Crystal record: CuAu3F8 (C2/m)

This crystal was built from AuF2 (Cmce; itself a constructed crystal) by replacing 25% of the Au by Cu in an ordered pattern.

Method
r2SCAN+D3(BJ): meta-GGA DFT (our DFT code), gave the structure
HSE06+D3(BJ): hybrid DFT (our DFT code), relaxed for itself

Computing times, on virtual CPUs of a shared AMD EPYC server
Method | k-points | One run
r2SCAN+D3(BJ) (our DFT code) | 6×6×6 | 3.2 min on 2 CPUs
r2SCAN+rVV10 (our DFT code) | 6×6×6 | 72 s on 2 CPUs
HSE06+D3(BJ) (our DFT code) | 6×6×6 | 90 s on 12 CPUs
One run is the wall time to compute the 12-atom cell from scratch, at fixed geometry with those k-points, plus any analysis of its bands, orbitals and charges, which differs between methods.

HSE06+D3(BJ) (our DFT code): In tests on layered crystals, this functional made a layer's own lattice about 1% too small, and put the layers about 3% too close. Bulk CuAu3F8 was computed with parallel spins. At its relaxed geometry under rVV10, one antiparallel start ends within 15 meV per magnetic atom, so the true order is left open. That test may not hold for r2SCAN+D3(BJ), which finds much larger moments.

Structure
The crystal is monoclinic (C2/m). Its primitive cell in fractional coordinates:
a, b, c = 5.945, 5.685, 6.508 Å; α, β, γ = 115.9°, 117.07°, 90°
F 0.487 0.6293 0.7236
F 0.0073 0.1246 0.7584
F 0.013 0.8707 0.2764
F 0.4927 0.3754 0.2416
F 0.013 0.4057 0.2764
F 0.4927 0.8662 0.2416
F 0.487 0.0943 0.7236
F 0.0073 0.6338 0.7584
Cu 0.25 0.75 0.5
Au 0.75 0.25 0.5
Au 0.0112 0.0132 0.0264
Au 0.4888 0.4868 0.9736

Stability
At 0 K, r2SCAN+D3(BJ) finds no imaginary vibration at the zone centre.

Properties
Band gap (eV): r2SCAN+D3(BJ) gives 0.82, HSE06+D3(BJ) gives 2.37
Formation energy (eV/atom): r2SCAN+D3(BJ) gives −1.144, HSE06+D3(BJ) gives −0.978
Volume per atom (Å³): r2SCAN+D3(BJ) gives 14.22, HSE06+D3(BJ) gives 14.69

In r2SCAN+D3(BJ) the gap is indirect; the valence edge is mainly Au d and F p; the conduction edge is mainly Au d and F p. In VASP, rVV10 gives a band gap of 0.00 eV (while in our DFT code it gives 0.20 eV). rVV10 in our DFT code disagrees on the band gap, giving 0.20 eV.